Relaxed structures from a DFT study of HfI4 adsorbed on TiN(111), with a full layer of O in the places of the next N, and H on one O in three

They can include metastable forms and reference structures, such as a clean host or a free molecule. Learned potentials proposed many of the starting structures, and made any amorphous part.

A slab (H4HfI4N36O24Ti48), relaxed in rev-vdW-DF2 with the first 48 atoms held:
117
Lattice="10.362 0 0 -5.181 8.9737 0 0 0 31.0434" pbc="T T F"
O 1.727 0 5.007
O 6.908 0 5.007
O -0.863 1.496 5.007
O 4.317 1.496 5.007
O 1.727 2.991 5.007
O 6.908 2.991 5.007
O -0.863 4.487 5.007
O 4.317 4.487 5.007
O -3.454 5.982 5.007
O 1.727 5.982 5.007
O -0.863 7.479 5.007
O 4.317 7.479 5.007
Ti 3.454 0 5.958
Ti 8.635 0 5.958
Ti 0.863 1.496 5.958
Ti 6.045 1.496 5.958
Ti -1.727 2.991 5.958
Ti 3.454 2.991 5.958
Ti 0.863 4.487 5.958
Ti 6.045 4.487 5.958
Ti -1.727 5.982 5.958
Ti 3.454 5.982 5.958
Ti -4.317 7.479 5.958
Ti 0.863 7.479 5.958
N 0 0 7.18
N 5.181 0 7.18
N 2.591 1.496 7.18
N 7.772 1.496 7.18
N 0 2.991 7.18
N 5.181 2.991 7.18
N -2.591 4.487 7.18
N 2.591 4.487 7.18
N 0 5.982 7.18
N 5.181 5.982 7.18
N -2.591 7.479 7.18
N 2.591 7.479 7.18
Ti 1.727 0 8.401
Ti 6.908 0 8.401
Ti -0.863 1.496 8.401
Ti 4.317 1.496 8.401
Ti 1.727 2.991 8.401
Ti 6.908 2.991 8.401
Ti -0.863 4.487 8.401
Ti 4.317 4.487 8.401
Ti -3.454 5.982 8.401
Ti 1.727 5.982 8.401
Ti -0.863 7.479 8.401
Ti 4.317 7.479 8.401
N 0.859 1.496 9.631
N 6.041 1.504 9.628
N -1.725 2.996 9.629
N 3.457 2.99 9.626
N 0.867 4.483 9.627
N 6.041 4.488 9.629
N -1.727 5.987 9.627
N 3.456 5.987 9.632
N -4.315 7.475 9.631
N 0.871 7.478 9.627
N -1.731 8.968 9.626
N 3.451 8.972 9.626
Ti 5.181 0 10.839
Ti 2.591 1.495 10.841
Ti 7.773 1.494 10.843
Ti 0 5.978 10.843
Ti 0.001 2.995 10.86
Ti 5.177 3.005 10.877
Ti 2.604 4.486 10.861
Ti 7.764 4.497 10.859
Ti 5.181 5.982 10.856
Ti -2.595 7.474 10.875
Ti 2.599 7.479 10.875
Ti 5.176 8.962 10.859
N -0.862 1.505 12.08
N 4.32 1.503 12.075
N 1.713 2.991 12.08
N 6.897 2.994 12.077
N -0.853 4.474 12.082
N 4.325 4.482 12.089
N -3.455 5.99 12.088
N 1.733 5.989 12.076
N -0.875 7.479 12.075
N 4.309 7.477 12.091
N -3.448 8.963 12.077
N 1.735 8.966 12.077
Ti 3.492 0.066 13.284
Ti 8.667 0.069 13.286
Ti 0.9 1.431 13.268
Ti 6.076 1.433 13.266
Ti 3.382 2.992 13.271
Ti 8.556 3 13.277
Ti 6.08 4.519 13.262
Ti 0.906 4.556 13.284
Ti -1.688 5.923 13.261
Ti 3.465 5.935 13.253
Ti 0.792 7.485 13.265
Ti 6.004 7.496 13.259
O 10.356 0.005 14.26
O 2.588 1.493 14.278
O 7.767 1.497 14.277
O 2.591 4.475 14.276
O 7.77 4.484 14.274
O 0.002 5.982 14.274
O -0.002 8.97 14.276
O -0.001 2.989 14.41
O 5.178 2.972 14.365
O -2.575 7.491 14.377
O 2.572 7.49 14.376
O 5.18 5.991 14.591
H 0.001 2.979 15.387
H 5.176 2.969 15.373
H -2.505 7.358 15.371
H 2.498 7.363 15.37
Hf 5.177 6.038 16.622
I -2.441 6.006 17.33
I 2.433 6.026 17.337
I 5.188 8.666 17.462
I 5.166 3.388 17.629

A slab (H4HfI4N36O24Ti48), relaxed in vdW-DF2 with the first 48 atoms held:
117
Lattice="10.6041 0 0 -5.3021 9.1834 0 0 0 31.7688" pbc="T T F"
O 1.768 0 5.124
O 7.069 0 5.124
O -0.883 1.531 5.124
O 4.418 1.531 5.124
O 1.768 3.061 5.124
O 7.069 3.061 5.124
O -0.883 4.592 5.124
O 4.418 4.592 5.124
O -3.535 6.122 5.124
O 1.768 6.122 5.124
O -0.883 7.653 5.124
O 4.418 7.653 5.124
Ti 3.534 0 6.098
Ti 8.837 0 6.098
Ti 0.883 1.531 6.098
Ti 6.186 1.531 6.098
Ti -1.768 3.061 6.098
Ti 3.534 3.061 6.098
Ti 0.883 4.592 6.098
Ti 6.186 4.592 6.098
Ti -1.768 6.122 6.098
Ti 3.534 6.122 6.098
Ti -4.418 7.653 6.098
Ti 0.883 7.653 6.098
N 0 0 7.348
N 5.302 0 7.348
N 2.651 1.531 7.348
N 7.953 1.531 7.348
N 0 3.061 7.348
N 5.302 3.061 7.348
N -2.651 4.592 7.348
N 2.651 4.592 7.348
N 0 6.122 7.348
N 5.302 6.122 7.348
N -2.651 7.653 7.348
N 2.651 7.653 7.348
Ti 1.768 0 8.597
Ti 7.069 0 8.597
Ti -0.883 1.531 8.597
Ti 4.418 1.531 8.597
Ti 1.768 3.061 8.597
Ti 7.069 3.061 8.597
Ti -0.883 4.592 8.597
Ti 4.418 4.592 8.597
Ti -3.535 6.122 8.597
Ti 1.768 6.122 8.597
Ti -0.883 7.653 8.597
Ti 4.418 7.653 8.597
N 3.539 3.061 9.85
N -1.773 9.177 9.849
N 3.532 9.18 9.85
N 0.879 1.531 9.855
N 6.183 1.539 9.851
N -1.764 3.066 9.853
N 0.887 4.587 9.852
N 6.181 4.592 9.853
N -1.768 6.127 9.851
N 3.537 6.127 9.857
N -4.415 7.65 9.855
N 0.892 7.652 9.85
Ti 2.653 1.533 11.082
Ti 7.957 1.526 11.085
Ti 0.001 3.067 11.118
Ti 5.3 3.077 11.139
Ti 2.667 4.591 11.112
Ti 7.943 4.603 11.11
Ti -0.004 6.116 11.083
Ti 5.302 6.122 11.098
Ti -2.657 7.65 11.137
Ti 2.661 7.652 11.137
Ti 0 9.182 11.082
Ti 5.296 9.167 11.109
N -0.884 1.54 12.363
N 4.419 1.537 12.355
N 1.755 3.059 12.364
N 7.06 3.064 12.359
N -0.873 4.58 12.365
N 4.428 4.59 12.375
N -3.539 6.13 12.373
N 1.773 6.127 12.359
N 4.412 7.649 12.376
N -0.894 7.653 12.354
N -3.529 9.174 12.36
N 1.775 9.177 12.357
Ti 3.58 0.077 13.596
Ti 8.876 0.085 13.604
Ti 0.925 1.453 13.582
Ti 6.222 1.46 13.574
Ti 3.447 3.061 13.587
Ti 8.742 3.075 13.594
Ti 6.219 4.64 13.58
Ti 0.937 4.675 13.603
Ti -1.719 6.052 13.574
Ti 3.562 6.072 13.569
Ti 0.801 7.662 13.573
Ti 6.133 7.661 13.576
O 10.595 0.006 14.569
O 2.649 1.526 14.587
O 7.948 1.533 14.586
O -2.649 4.591 14.582
O 2.652 4.576 14.584
O 0.004 6.123 14.581
O -0.002 9.181 14.582
O 5.298 3.037 14.679
O -0.001 3.06 14.725
O -2.629 7.668 14.691
O 2.629 7.671 14.689
O 5.301 6.132 14.943
H 0.001 3.049 15.7
H 5.297 3.016 15.675
H -2.555 7.571 15.676
H 2.55 7.575 15.674
Hf 5.295 6.174 17.025
I -2.498 6.152 17.738
I 2.482 6.157 17.738
I 5.295 8.868 17.876
I 5.291 3.459 18.035
